Relaxed point defects in CuLi3Ga4S8 (P-4)

Each is one defect in a periodic cell, named by the atoms that it adds and removes. Nearby atoms may have rearranged, and its site needn't be the most stable one. Unless it was free, the lattice is the bulk crystal's, which may come from another functional.

S in place of one Li atom (Cu4Ga16Li11S33, charge -1), loosely relaxed in r2SCAN:
64
Lattice="-10.9512 0 0 0 -10.9512 0 -5.4756 -5.4756 10.4105" pbc="T T T"
Ga -2.724 -8.205 0.007
Cu -5.494 -10.799 0.116
S -9.494 -9.579 1.237
S -6.864 -6.764 1.229
S -1.389 -6.81 1.244
S -9.427 -4.16 1.152
S -4.002 -4.124 1.227
S -1.424 -1.279 1.25
S -4.055 -9.496 1.341
S -6.881 -1.283 1.265
Li -10.947 -2.831 2.356
Ga -2.778 -10.926 2.54
Ga -2.711 -5.48 2.545
Li -5.454 -2.725 2.53
Ga -8.192 -10.913 2.575
Li -10.879 -8.187 2.618
Ga -8.184 -5.448 2.571
Li -5.559 -8.175 2.693
S -9.573 -12.387 3.667
S -12.313 -9.733 3.839
S -12.276 -4.187 3.795
S -4.136 -12.188 3.856
S -9.498 -6.708 3.883
S -4.053 -6.726 3.903
S -6.791 -4.174 3.866
S -6.956 -9.659 3.976
Ga -11.117 -11.326 4.9
Li -2.861 -2.881 5.038
Ga -10.883 -5.439 5.123
Li -8.188 -13.661 5.168
Ga -5.506 -10.905 5.18
Li -13.618 -8.228 5.228
Ga -5.469 -5.472 5.209
S -12.378 -12.595 6.397
S -6.743 -12.299 6.513
S -4.182 -9.58 6.505
S -6.726 -6.847 6.47
S -12.182 -6.75 6.479
S -9.628 -4.088 6.49
S -4.205 -4.098 6.52
S -9.139 -8.773 6.567
S -10.285 -10.483 6.739
Ga -10.94 -13.712 7.788
Ga -5.446 -13.64 7.811
Li -13.507 -10.908 7.753
Li -8.181 -10.886 7.824
Ga -5.458 -8.171 7.789
Li -13.666 -5.433 7.814
Li -8.122 -5.445 7.804
Ga -10.775 -7.886 7.863
S -6.768 -14.95 9.149
S -15.029 -12.335 9.099
S -12.148 -9.347 9.091
S -15.065 -6.87 9.127
S -12.274 -14.977 9.156
S -9.602 -12.416 9.16
S -6.75 -9.467 9.185
S -9.55 -6.657 9.321
Cu -10.935 -10.896 10.347
Cu -16.391 -16.396 10.386
Ga -13.661 -13.641 10.398
Cu -16.396 -10.96 10.369
Ga -13.62 -8.158 10.366
Ga -8.188 -8.154 10.393

S in place of one Li atom (Cu4Ga16Li11S33, charge -3), loosely relaxed in r2SCAN:
64
Lattice="-10.9512 0 0 0 -10.9512 0 -5.4756 -5.4756 10.4105" pbc="T T T"
S -1.755 -6.089 0.021
Cu -10.86 -10.962 0.08
Ga -8.209 -8.304 0.114
Cu -5.439 -0.073 0.053
Ga -2.462 -8.194 0.459
S -9.466 -4.1 1.223
S -4.055 -4.09 1.232
S -4.036 -9.77 1.334
S -6.893 -6.819 1.292
S -1.428 -1.38 1.268
S -6.906 -1.349 1.304
S -9.544 -9.609 1.423
Ga -2.528 -5.614 2.29
Ga -8.221 -10.971 2.646
Li -5.397 -8.208 2.644
S -1.689 -7.671 2.598
Ga -8.211 -5.476 2.601
Li -5.467 -2.751 2.579
Li -10.908 -2.742 2.582
Ga -2.731 -11.069 2.696
S -12.293 -4.231 3.8
S -9.533 -6.775 3.855
S -4.251 -6.524 3.884
S -6.955 -4.062 3.881
S -9.463 -12.367 3.97
S -4.165 -12.304 3.999
S -6.837 -9.698 3.951
S -12.234 -10.05 4.077
Li -2.654 -8.147 4.777
Ga -10.931 -5.525 5.098
Ga -5.584 -5.345 5.152
Li -2.747 -2.873 5.182
Ga -10.893 -11.235 5.348
Ga -5.472 -10.941 5.295
Li -8.264 -8.256 5.258
Li -8.189 -13.714 5.419
S -4.144 -9.44 6.406
S -12.209 -6.929 6.409
S -6.834 -6.698 6.481
S -9.744 -4.185 6.546
S -12.276 -12.521 6.593
S -9.632 -9.756 6.621
S -4.28 -4.084 6.558
S -6.735 -12.269 6.674
Li -13.667 -10.911 7.732
Ga -5.394 -7.965 7.674
Li -13.653 -5.495 7.694
Ga -10.934 -8.267 7.751
Li -8.217 -5.394 7.943
Ga -11.045 -13.855 7.951
Ga -5.472 -13.683 7.959
Li -8.208 -11.064 8.255
S -6.678 -9.227 8.957
S -14.92 -12.431 9.122
S -12.276 -9.527 9.122
S -9.642 -6.928 9.101
S -14.998 -6.804 9.127
S -12.381 -15.177 9.238
S -6.755 -14.997 9.303
S -9.759 -12.643 9.252
Cu -16.111 -10.805 10.188
Cu -10.912 -10.976 10.359
Ga -13.645 -8.181 10.375
Ga -8.194 -8.213 10.353

S in place of one Li atom (Cu4Ga16Li11S33, charge -2, atomic moments summing to 0.7 μB), relaxed in r2SCAN:
64
Lattice="-10.9512 0 0 0 -10.9512 0 -5.4756 -5.4756 10.4105" pbc="T T T"
Cu -5.475 -0.086 0.018
Cu -10.885 -10.95 0.068
Ga -8.219 -8.286 0.092
Ga -2.608 -8.227 0.297
S -1.63 -6.077 0.285
S -9.457 -4.095 1.241
S -4.083 -9.782 1.308
S -6.901 -6.819 1.285
S -4.07 -4.096 1.282
S -1.436 -1.368 1.279
S -6.911 -1.345 1.293
S -9.547 -9.602 1.388
S -1.602 -7.744 2.39
Ga -2.614 -5.622 2.442
Ga -8.23 -10.961 2.617
Li -5.442 -8.248 2.609
Ga -8.214 -5.485 2.606
Li -10.94 -2.766 2.584
Li -5.489 -2.732 2.592
Ga -2.755 -11.05 2.672
S -12.308 -4.265 3.848
S -9.511 -12.328 3.936
S -6.848 -9.702 3.94
S -9.551 -6.775 3.859
S -4.226 -6.623 3.884
S -6.924 -4.103 3.892
S -4.153 -12.301 3.992
S -12.291 -9.947 4.049
Li -2.671 -8.159 4.905
Ga -10.905 -5.524 5.144
Li -8.255 -8.247 5.239
Ga -5.552 -5.379 5.164
Li -13.673 -2.835 5.209
Ga -10.893 -11.142 5.309
Ga -5.475 -10.944 5.271
Li -8.201 -13.69 5.357
S -4.161 -9.475 6.439
S -12.192 -6.919 6.445
S -6.805 -6.743 6.479
S -4.252 -4.102 6.542
S -12.224 -12.465 6.584
S -6.739 -12.279 6.647
S -9.624 -9.724 6.606
S -9.701 -4.168 6.556
Li -13.649 -10.913 7.741
Ga -5.404 -8.021 7.707
Li -13.651 -5.503 7.731
Ga -10.923 -8.269 7.781
Ga -10.998 -13.823 7.932
Ga -5.466 -13.688 7.913
Li -8.197 -5.434 7.925
Li -8.177 -11.052 8.207
S -6.706 -9.294 9.002
S -14.933 -12.423 9.091
S -12.268 -9.531 9.137
S -9.626 -6.938 9.121
S -15.022 -6.826 9.139
S -12.353 -15.126 9.211
S -6.769 -14.985 9.261
S -9.706 -12.585 9.271
Cu -16.074 -10.748 10.128
Cu -10.916 -10.956 10.408
Ga -13.645 -8.185 10.382
Ga -8.21 -8.228 10.401

S in place of one Cu atom (Cu3Ga16Li12S33, charge +1), loosely relaxed in r2SCAN:
64
Lattice="-10.9512 0 0 0 -10.9512 0 -5.4756 -5.4756 10.4105" pbc="T T T"
Cu -5.392 -5.519 -0.001
Cu -0.03 -5.471 0
Ga -2.79 -2.786 0.045
Ga -2.838 -8.143 0.205
S -6.991 -1.331 1.182
S -4.088 -9.66 1.299
S -9.488 -9.314 1.293
S -6.839 -6.77 1.284
S -1.45 -6.768 1.334
S -9.521 -4.186 1.263
S -4.074 -4.191 1.301
S -1.529 -1.413 1.274
Li -11.01 -2.778 2.523
Li -5.543 -2.754 2.522
Ga -2.774 -11.052 2.593
Ga -8.251 -11.039 2.581
Li -5.479 -8.224 2.623
Ga -8.208 -5.479 2.599
Li -11.095 -8.145 2.748
Ga -2.755 -5.438 2.679
S -9.658 -12.245 3.841
S -6.93 -9.699 3.832
S -4.177 -12.3 3.871
S -12.392 -9.738 3.913
S -9.552 -6.771 3.905
S -4.116 -6.753 3.944
S -12.281 -4.207 3.95
S -6.86 -4.201 3.905
Ga -5.546 -11.002 5.119
Ga -10.972 -10.959 5.209
Li -8.212 -8.222 5.233
Li -2.765 -8.235 5.247
Ga -10.904 -5.503 5.238
Ga -5.504 -5.478 5.223
Li -8.271 -2.763 5.17
Li -2.736 -2.745 5.195
S -4.293 -9.65 6.417
S -12.199 -12.364 6.519
S -6.816 -12.334 6.474
S -9.675 -9.609 6.501
S -12.203 -6.864 6.509
S -4.208 -4.099 6.518
S -6.767 -6.846 6.552
S -9.61 -4.153 6.57
Ga -5.379 -13.546 7.715
Li -13.657 -10.892 7.73
Ga -10.918 -13.728 7.811
Li -8.224 -10.962 7.838
Ga -5.532 -8.322 7.78
Ga -10.944 -8.237 7.816
Li -13.675 -5.476 7.812
Li -8.161 -5.528 7.968
S -14.919 -7.175 8.919
S -12.289 -14.978 9.148
S -15.065 -12.261 9.105
S -12.204 -9.611 9.141
S -9.571 -12.437 9.151
S -6.857 -9.556 9.161
S -9.647 -6.947 9.175
S -6.68 -14.798 9.254
S -15.963 -15.802 10.114
Ga -13.567 -13.498 10.304
Ga -13.668 -8.356 10.359
Cu -10.97 -5.487 10.385

S in place of one Ga atom (Cu4Ga15Li12S33, charge +3), loosely relaxed in r2SCAN:
64
Lattice="-10.9512 0 0 0 -10.9512 0 -5.4756 -5.4756 10.4105" pbc="T T T"
Cu -10.946 -10.948 0.004
Cu -0.028 -5.463 0.014
Ga -2.732 -2.74 0.034
S -6.991 -6.8 1.091
S -9.495 -9.618 1.158
S -4.015 -9.632 1.254
S -1.454 -6.814 1.255
S -4.056 -4.156 1.277
S -9.539 -4.129 1.258
S -6.895 -1.347 1.259
S -1.408 -1.323 1.281
Li -5.465 -8.242 2.531
Ga -8.119 -10.985 2.639
Ga -2.714 -10.937 2.618
Li -10.972 -8.177 2.572
Ga -2.75 -5.491 2.611
Li -10.951 -2.734 2.615
Li -5.463 -2.74 2.601
Ga -8.323 -5.43 2.65
S -9.583 -12.178 3.873
S -4.088 -12.221 3.883
S -12.297 -9.65 3.887
S -6.825 -9.645 3.896
S -9.593 -6.784 3.907
S -4.126 -6.786 3.865
S -6.831 -4.253 3.855
S -12.328 -4.213 3.882
Ga -10.951 -10.911 5.217
Ga -5.43 -10.941 5.192
Li -13.691 -8.219 5.219
Li -8.21 -8.224 5.235
Ga -10.981 -5.483 5.202
Ga -5.476 -5.534 5.198
Li -8.197 -2.738 5.188
Li -2.733 -2.744 5.179
S -12.239 -12.32 6.501
S -6.713 -12.303 6.53
S -9.679 -9.57 6.542
S -6.747 -6.863 6.533
S -12.24 -6.825 6.541
S -9.694 -4.112 6.514
S -4.188 -4.125 6.488
S -4.182 -9.61 6.551
Ga -5.537 -13.793 7.739
Ga -10.909 -13.628 7.759
Li -8.213 -10.953 7.824
Li -13.633 -10.936 7.842
Ga -10.96 -8.197 7.813
Ga -5.464 -8.226 7.812
Li -13.736 -5.499 7.834
Li -8.214 -5.482 7.811
S -6.817 -15.01 9.146
S -9.61 -12.389 9.149
S -12.245 -15.015 9.21
S -12.285 -9.498 9.161
S -6.812 -9.527 9.15
S -15.099 -6.919 9.158
S -9.614 -6.894 9.161
S -15.116 -12.409 9.269
Ga -8.212 -13.697 10.409
S -13.723 -13.65 10.383
Cu -10.929 -10.942 10.373
Ga -13.694 -8.206 10.409
Cu -10.936 -5.468 10.388

S in place of one Ga atom (Cu4Ga15Li12S33, charge +1), loosely relaxed in r2SCAN:
64
Lattice="-10.9512 0 0 0 -10.9512 0 -5.4756 -5.4756 10.4105" pbc="T T T"
S -8.244 -8.184 0.021
Ga -2.745 -8.214 0.003
Cu -0.041 -5.453 0.016
Ga -2.74 -2.741 0.005
S -9.662 -9.739 1.241
S -6.821 -6.668 1.211
S -4.029 -9.624 1.268
S -1.452 -6.816 1.275
S -9.52 -4.13 1.252
S -4.032 -4.132 1.279
S -1.447 -1.358 1.282
S -6.915 -1.331 1.255
Ga -8.232 -10.972 2.586
Ga -2.736 -10.954 2.603
Li -10.967 -8.21 2.592
Li -5.484 -8.214 2.557
Ga -2.741 -5.477 2.608
Ga -8.213 -5.433 2.593
Li -10.945 -2.741 2.591
Li -5.482 -2.734 2.581
S -9.59 -12.229 3.908
S -4.11 -12.231 3.891
S -12.32 -9.681 3.9
S -6.862 -9.681 3.87
S -4.118 -6.752 3.893
S -9.556 -6.749 3.868
S -12.314 -4.204 3.892
S -6.837 -4.197 3.907
Li -8.199 -13.672 5.217
Ga -10.96 -10.956 5.216
Ga -5.47 -10.946 5.185
Li -8.213 -8.222 5.201
Li -2.743 -8.218 5.212
Ga -10.936 -5.481 5.185
Ga -5.47 -5.479 5.214
Li -2.732 -2.742 5.195
S -12.229 -12.34 6.527
S -6.728 -12.305 6.533
S -9.674 -9.587 6.51
S -4.198 -9.604 6.524
S -6.747 -6.855 6.505
S -12.216 -6.836 6.502
S -9.657 -4.116 6.501
S -4.188 -4.099 6.528
Ga -10.914 -13.686 7.798
Ga -5.504 -13.726 7.811
Li -13.662 -10.957 7.849
Li -8.213 -10.949 7.83
Ga -10.941 -8.203 7.791
Ga -5.476 -8.225 7.8
Li -13.694 -5.496 7.83
Li -8.203 -5.487 7.819
S -12.197 -15.066 9.137
S -9.609 -12.382 9.147
S -12.276 -9.487 9.129
S -6.813 -9.517 9.142
S -15.097 -6.932 9.132
S -9.605 -6.914 9.134
S -6.822 -15.004 9.153
S -15.144 -12.359 9.221
Cu -10.898 -10.877 10.381
Ga -13.686 -8.207 10.401
Cu -5.53 -5.552 10.39
Cu -10.919 -5.492 10.391

Li in place of one S atom (Cu4Ga16Li13S31, charge +1), relaxed in r2SCAN:
64
Lattice="-10.9512 0 0 0 -10.9512 0 -5.4756 -5.4756 10.4105" pbc="T T T"
Ga -2.807 -8.203 0.011
Ga -8.128 -8.555 0.316
S -4.082 -9.654 1.22
S -9.453 -4.167 1.238
S -4.067 -4.172 1.237
S -6.895 -1.283 1.202
S -6.839 -6.857 1.265
S -1.434 -6.833 1.284
S -1.488 -1.437 1.283
Li -11.129 -9.149 1.487
Ga -8.149 -10.558 2.23
Ga -2.818 -10.997 2.541
Ga -8.134 -5.5 2.547
Li -5.497 -2.71 2.546
Li -5.375 -8.172 2.624
Ga -2.74 -5.41 2.583
Li -10.837 -2.721 2.558
S -9.496 -11.978 3.615
Li -11.787 -7.381 3.594
S -12.278 -9.687 3.722
S -4.092 -12.261 3.897
S -6.756 -9.632 3.868
S -9.523 -6.752 3.871
S -4 -6.74 3.94
S -12.229 -4.199 3.867
S -6.8 -4.226 3.883
Li -8.18 -13.543 5.027
Ga -10.865 -10.942 5.095
Ga -5.488 -10.988 5.189
Li -8.147 -8.221 5.18
Ga -5.433 -5.475 5.22
Ga -10.792 -5.391 5.225
Li -13.635 -2.765 5.196
Li -2.78 -8.354 5.266
S -12.159 -12.293 6.433
S -12.123 -6.881 6.381
S -6.696 -12.385 6.546
S -9.62 -9.608 6.458
S -6.697 -6.867 6.52
S -4.149 -4.126 6.532
S -9.573 -4.005 6.495
S -4.178 -9.699 6.57
Ga -10.949 -13.661 7.808
Li -8.157 -10.975 7.801
Ga -10.898 -8.254 7.762
Ga -5.445 -8.274 7.804
Li -13.594 -5.521 7.768
Li -8.147 -5.453 7.824
Ga -5.379 -13.712 7.875
Li -13.669 -11.097 7.947
S -12.229 -15.035 9.116
S -9.598 -12.365 9.131
S -12.255 -9.514 9.109
S -9.55 -6.955 9.077
S -15.049 -6.925 9.103
S -6.741 -9.589 9.162
S -6.742 -14.986 9.27
S -14.996 -12.61 9.366
Cu -5.807 -5.885 10.098
Cu -10.906 -5.547 10.3
Cu -16.333 -11.027 10.407
Cu -10.974 -10.971 10.378
Ga -8.218 -8.306 10.352
Ga -13.637 -8.214 10.402

Li in place of one S atom (Cu4Ga16Li13S31, charge +3), loosely relaxed in r2SCAN:
64
Lattice="-10.9512 0 0 0 -10.9512 0 -5.4756 -5.4756 10.4105" pbc="T T T"
Cu -10.903 -10.956 0.036
Ga -2.587 -8.157 0.035
Ga -2.72 -2.719 0.037
Ga -8.119 -2.774 0.071
S -3.942 -9.65 1.164
S -4.036 -4.144 1.24
S -6.813 -1.334 1.229
S -9.468 -9.62 1.28
S -6.87 -6.825 1.251
S -1.285 -6.764 1.259
S -9.478 -4.162 1.289
S -1.39 -1.354 1.255
Ga -8.117 -10.968 2.542
Li -5.39 -8.24 2.46
Ga -2.64 -5.434 2.492
Li -5.412 -2.68 2.55
Ga -2.69 -10.964 2.573
Li -10.891 -8.185 2.624
Ga -8.156 -5.512 2.559
Li -10.874 -2.705 2.589
S -6.704 -9.691 3.82
S -4.044 -6.72 3.8
S -9.5 -12.195 3.885
S -4.035 -12.247 3.902
S -12.3 -9.667 3.882
S -12.312 -4.148 3.868
S -6.86 -4.128 3.879
S -9.472 -6.684 4.055
Li -8.635 -8.776 4.628
Ga -5.114 -5.069 4.794
Ga -10.934 -10.965 5.161
Ga -5.44 -11.007 5.181
Li -13.66 -8.183 5.185
Ga -11.042 -5.419 5.201
Li -13.643 -13.683 5.253
Li -8.228 -13.667 5.256
S -12.16 -12.335 6.489
S -6.712 -12.338 6.492
S -9.677 -9.58 6.514
S -4.18 -9.565 6.473
S -12.234 -6.852 6.512
S -9.661 -4.148 6.544
Li -8.812 -6.519 6.614
S -4.164 -4.175 6.555
Li -8.251 -11.039 7.743
Ga -10.946 -13.661 7.845
Ga -5.453 -13.666 7.811
Li -13.623 -10.986 7.754
Ga -11.025 -8.282 7.812
Li -13.667 -5.571 7.892
Ga -5.108 -8.766 8.298
Li -8.918 -4.743 8.77
S -9.569 -6.972 9.045
S -12.266 -15.004 9.13
S -15.03 -12.383 9.101
S -6.933 -9.619 9.134
S -6.714 -15 9.156
S -9.555 -12.416 9.167
S -12.277 -9.577 9.158
S -15.088 -7 9.23
Cu -16.335 -10.88 10.297
Cu -10.917 -5.499 10.331
Ga -13.662 -13.696 10.404
Cu -10.903 -10.985 10.389

Li in place of one S atom (Cu4Ga16Li13S31, charge -1), relaxed in r2SCAN:
64
Lattice="-10.9512 0 0 0 -10.9512 0 -5.4756 -5.4756 10.4105" pbc="T T T"
Ga -2.733 -8.253 0.019
Ga -2.719 -2.841 0.015
Cu -10.954 -5.602 0.068
S -9.56 -4.137 1.2
S -6.91 -1.279 1.227
S -1.438 -1.349 1.25
S -4.039 -9.656 1.257
S -9.514 -9.606 1.264
S -1.446 -6.903 1.331
S -6.924 -6.802 1.262
S -4.059 -4.173 1.293
Ga -8.223 -5.383 2.539
Li -5.418 -2.649 2.491
Ga -2.709 -10.965 2.596
Ga -8.19 -10.915 2.596
Li -5.441 -8.193 2.586
Ga -2.798 -5.541 2.634
Li -10.943 -2.739 2.568
Li -10.885 -8.211 2.661
S -6.884 -4.004 3.663
S -9.582 -12.192 3.882
S -4.075 -12.233 3.901
S -12.333 -9.662 3.922
S -6.83 -9.65 3.923
S -9.468 -6.727 3.946
S -4.189 -6.709 3.935
S -12.306 -4.235 3.871
Li -8.201 -2.736 5.148
Ga -10.925 -10.916 5.209
Ga -5.433 -10.941 5.217
Li -2.858 -8.209 5.232
Ga -6.01 -5.612 5.18
Ga -10.936 -5.49 5.182
Li -13.68 -2.79 5.232
Li -7.915 -8.003 5.403
S -12.198 -12.299 6.521
S -6.755 -12.323 6.492
S -9.621 -9.534 6.491
S -12.204 -6.861 6.498
S -9.669 -4.098 6.495
S -4.253 -4.122 6.505
S -4.29 -9.579 6.567
Ga -5.979 -8.199 7.673
Li -5.502 -5.662 7.721
Li -8.235 -5.549 7.733
Ga -10.939 -13.686 7.819
Ga -5.425 -13.641 7.778
Li -8.22 -10.971 7.844
Li -13.714 -10.904 7.818
Ga -10.935 -8.223 7.817
Li -13.669 -5.487 7.837
S -12.262 -14.991 9.143
S -6.784 -15.021 9.099
S -15.12 -6.981 9.11
S -9.571 -6.946 9.14
S -15.077 -12.38 9.158
S -9.602 -12.414 9.166
S -12.264 -9.511 9.156
S -6.851 -9.707 9.29
Ga -13.676 -13.687 10.407
Cu -10.944 -10.965 10.408
Ga -13.698 -8.185 10.391
Cu -16.37 -5.518 10.402
Cu -10.914 -5.492 10.364

Li in place of one S atom (Cu4Ga16Li13S31, charge +2, atomic moments summing to 0.5 μB), relaxed in r2SCAN:
64
Lattice="-10.9512 0 0 0 -10.9512 0 -5.4756 -5.4756 10.4105" pbc="T T T"
Cu -10.929 -10.94 0.009
Ga -2.598 -8.149 0.043
Ga -8.132 -2.793 0.038
Ga -2.71 -2.731 0.011
S -3.956 -9.664 1.147
S -4.023 -4.144 1.224
S -6.826 -1.364 1.228
S -1.389 -1.356 1.24
S -9.475 -9.626 1.256
S -6.885 -6.818 1.258
S -1.342 -6.77 1.308
S -9.484 -4.175 1.263
Ga -8.142 -10.979 2.53
Li -5.374 -8.224 2.47
Ga -2.688 -10.961 2.555
Li -10.848 -8.172 2.634
Ga -8.143 -5.462 2.588
Ga -2.727 -5.449 2.585
Li -10.887 -2.737 2.565
Li -5.398 -2.74 2.581
S -6.715 -9.711 3.794
S -4.091 -6.752 3.846
S -9.515 -12.223 3.863
S -4.027 -12.241 3.881
S -12.283 -9.672 3.855
S -12.291 -4.175 3.873
S -6.819 -4.157 3.874
S -9.443 -6.681 4.077
Li -8.473 -8.66 4.803
Ga -10.94 -10.986 5.141
Li -2.704 -8.183 5.134
Ga -5.444 -11.019 5.159
Ga -5.495 -5.51 5.181
Ga -11.018 -5.441 5.225
Li -13.688 -2.791 5.215
Li -8.186 -2.733 5.198
S -4.171 -9.569 6.444
S -12.207 -12.339 6.465
S -6.704 -12.336 6.493
S -9.685 -9.633 6.505
S -12.241 -6.856 6.511
Li -8.316 -6.158 6.549
S -4.191 -4.171 6.522
S -9.676 -4.092 6.535
Ga -5.428 -13.709 7.789
Ga -10.969 -13.62 7.835
Li -13.643 -10.982 7.785
Li -8.217 -11.025 7.766
Ga -10.978 -8.257 7.777
Li -13.681 -5.498 7.851
Ga -5.163 -8.61 8.153
Li -9.029 -4.665 8.814
S -9.508 -6.957 8.988
S -12.248 -14.993 9.137
S -6.761 -14.999 9.133
S -15.054 -12.397 9.112
S -12.254 -9.555 9.129
S -6.851 -9.608 9.14
S -9.563 -12.398 9.165
S -15.072 -6.956 9.2
Cu -10.937 -5.551 10.322
Ga -13.663 -13.685 10.404
Cu -16.373 -10.964 10.374
Cu -10.924 -10.978 10.393

Li in place of one Ga atom (Cu4Ga15Li13S32, charge -2), relaxed in r2SCAN:
64
Lattice="-10.9512 0 0 0 -10.9512 0 -5.4756 -5.4756 10.4105" pbc="T T T"
Cu -10.952 -10.953 0.013
Li -8.216 -8.215 0.012
Cu -5.479 -5.485 0.017
S -9.569 -9.667 1.275
S -4.045 -9.625 1.268
S -6.868 -6.767 1.279
S -1.434 -6.806 1.274
S -9.51 -4.136 1.265
S -4.035 -4.141 1.258
S -6.924 -1.345 1.262
S -1.447 -1.342 1.262
Ga -8.301 -10.939 2.536
Ga -8.127 -5.487 2.54
Ga -2.739 -10.947 2.587
Li -10.913 -8.262 2.56
Li -5.513 -8.171 2.557
Ga -2.738 -5.478 2.587
Li -10.943 -2.742 2.576
Li -5.479 -2.736 2.573
S -9.584 -12.261 3.923
S -4.102 -12.229 3.903
S -12.328 -9.693 3.918
S -6.861 -9.699 3.861
S -9.567 -6.728 3.864
S -4.101 -6.736 3.918
S -12.324 -4.2 3.902
S -6.843 -4.165 3.922
Li -13.687 -13.694 5.248
Li -8.213 -13.69 5.21
Ga -10.951 -10.988 5.215
Ga -5.51 -10.954 5.187
Li -8.212 -8.216 5.16
Li -2.738 -8.216 5.208
Ga -10.916 -5.477 5.19
Ga -5.475 -5.441 5.215
S -12.202 -12.337 6.541
S -6.78 -12.319 6.487
S -9.674 -9.579 6.502
S -4.216 -9.581 6.488
S -12.209 -6.852 6.489
S -6.749 -6.853 6.5
S -9.641 -4.114 6.488
S -4.221 -4.095 6.543
Li -8.211 -10.957 7.834
Ga -10.952 -8.214 7.818
Ga -5.471 -8.217 7.816
Li -8.204 -5.475 7.834
Ga -10.963 -13.774 7.866
Ga -5.456 -13.605 7.869
Li -13.726 -10.996 7.855
Li -13.64 -5.437 7.857
S -12.245 -15.028 9.131
S -6.815 -14.985 9.142
S -9.606 -12.394 9.14
S -15.127 -12.349 9.131
S -12.277 -9.519 9.135
S -6.81 -9.511 9.147
S -15.098 -6.909 9.131
S -9.613 -6.917 9.145
Ga -8.213 -13.69 10.409
Cu -5.467 -10.958 10.372
Ga -13.692 -8.216 10.403
Ga -8.215 -8.215 10.406
Cu -10.961 -5.474 10.376

Li in place of one Ga atom (Cu4Ga15Li13S32, charge -1, atomic moments summing to 0.8 μB), relaxed in r2SCAN:
64
Lattice="-10.9512 0 0 0 -10.9512 0 -5.4756 -5.4756 10.4105" pbc="T T T"
Cu -10.956 -10.959 0.021
Li -8.216 -8.217 0.007
Cu -5.469 -5.48 0.017
Ga -2.741 -2.738 0.002
S -9.581 -9.674 1.278
S -4.042 -9.625 1.261
S -6.852 -6.76 1.276
S -1.44 -6.807 1.263
S -9.5 -4.144 1.252
S -4.039 -4.136 1.279
S -6.93 -1.339 1.257
S -1.44 -1.346 1.281
Ga -8.299 -10.944 2.554
Ga -2.741 -10.943 2.602
Li -10.92 -8.25 2.566
Li -5.505 -8.178 2.564
Ga -8.126 -5.483 2.554
Ga -2.733 -5.482 2.605
Li -10.933 -2.756 2.582
Li -5.487 -2.722 2.583
S -9.588 -12.262 3.922
S -4.101 -12.227 3.905
S -12.326 -9.688 3.917
S -6.861 -9.699 3.859
S -9.562 -6.731 3.859
S -4.1 -6.739 3.919
S -12.321 -4.2 3.903
S -6.839 -4.165 3.92
Li -13.687 -13.693 5.245
Ga -10.954 -10.986 5.217
Ga -5.511 -10.954 5.189
Li -13.69 -8.217 5.21
Li -8.213 -8.219 5.162
Ga -10.914 -5.479 5.189
Ga -5.475 -5.444 5.217
Li -8.212 -2.738 5.207
S -12.21 -12.336 6.544
S -6.785 -12.317 6.488
S -9.673 -9.58 6.502
S -4.217 -9.582 6.489
S -12.208 -6.852 6.489
S -6.755 -6.852 6.501
S -9.639 -4.113 6.484
S -4.216 -4.095 6.543
Ga -10.967 -13.777 7.845
Ga -5.458 -13.606 7.848
Li -8.216 -10.958 7.831
Ga -10.95 -8.213 7.804
Ga -5.473 -8.215 7.801
Li -8.203 -5.47 7.829
Li -13.735 -10.994 7.854
Li -13.637 -5.436 7.852
S -12.237 -15.023 9.142
S -6.809 -14.978 9.139
S -15.136 -12.359 9.145
S -9.615 -12.404 9.138
S -12.282 -9.517 9.129
S -6.819 -9.502 9.149
S -15.095 -6.911 9.124
S -9.606 -6.923 9.146
Ga -8.214 -13.693 10.405
Cu -5.471 -10.961 10.364
Ga -13.691 -8.213 10.398
Cu -10.954 -5.471 10.363

Cu in place of one S atom (Cu5Ga16Li12S31, charge +1), relaxed in r2SCAN:
64
Lattice="-10.9512 0 0 0 -10.9512 0 -5.4756 -5.4756 10.4105" pbc="T T T"
Ga -2.778 -8.211 0.004
Ga -8.193 -2.835 0.027
Ga -2.764 -2.756 0.014
Ga -8.251 -8.292 0.122
Cu -8.598 -10.643 0.308
S -1.471 -6.798 1.243
S -6.952 -1.312 1.242
S -4.065 -9.627 1.254
S -6.904 -6.832 1.271
S -9.525 -4.166 1.285
S -4.069 -4.16 1.263
S -1.462 -1.368 1.31
Li -10.934 -8.231 2.442
Ga -2.753 -10.922 2.596
Ga -8.228 -10.814 2.629
Li -5.446 -8.193 2.593
Ga -8.193 -5.495 2.596
Ga -2.749 -5.472 2.597
Li -10.924 -2.737 2.612
Li -5.457 -2.715 2.602
S -12.281 -9.64 3.835
S -9.58 -6.8 3.845
S -4.109 -12.18 3.921
S -9.584 -12.144 3.877
S -6.827 -9.611 3.934
S -4.103 -6.736 3.918
S -12.314 -4.213 3.888
S -6.855 -4.189 3.892
Li -8.204 -13.64 5.195
Ga -10.961 -10.909 5.214
Ga -5.475 -10.924 5.25
Li -13.673 -8.224 5.185
Ga -10.945 -5.512 5.167
Ga -5.471 -5.444 5.202
Li -2.734 -2.736 5.187
Li -8.221 -8.18 5.251
S -12.242 -12.299 6.49
S -9.664 -9.584 6.539
S -12.202 -6.877 6.492
S -6.757 -6.786 6.54
S -9.681 -4.11 6.464
S -4.2 -4.084 6.518
S -6.732 -12.311 6.554
S -4.191 -9.541 6.561
Li -13.632 -5.461 7.728
Ga -10.952 -13.679 7.759
Ga -10.937 -8.214 7.829
Ga -5.509 -8.17 7.811
Ga -5.452 -13.682 7.853
Li -13.708 -10.982 7.879
Li -8.193 -10.944 7.871
Li -8.243 -5.436 7.855
S -12.289 -14.994 9.114
S -9.637 -12.402 9.127
S -12.266 -9.542 9.149
S -6.795 -14.986 9.19
S -15.092 -12.423 9.234
S -6.774 -9.482 9.173
S -15.006 -6.858 9.193
S -9.617 -6.911 9.162
Cu -5.679 -5.677 10.245
Cu -10.951 -10.985 10.407
Cu -5.48 -10.958 10.407
Cu -10.97 -5.466 10.379
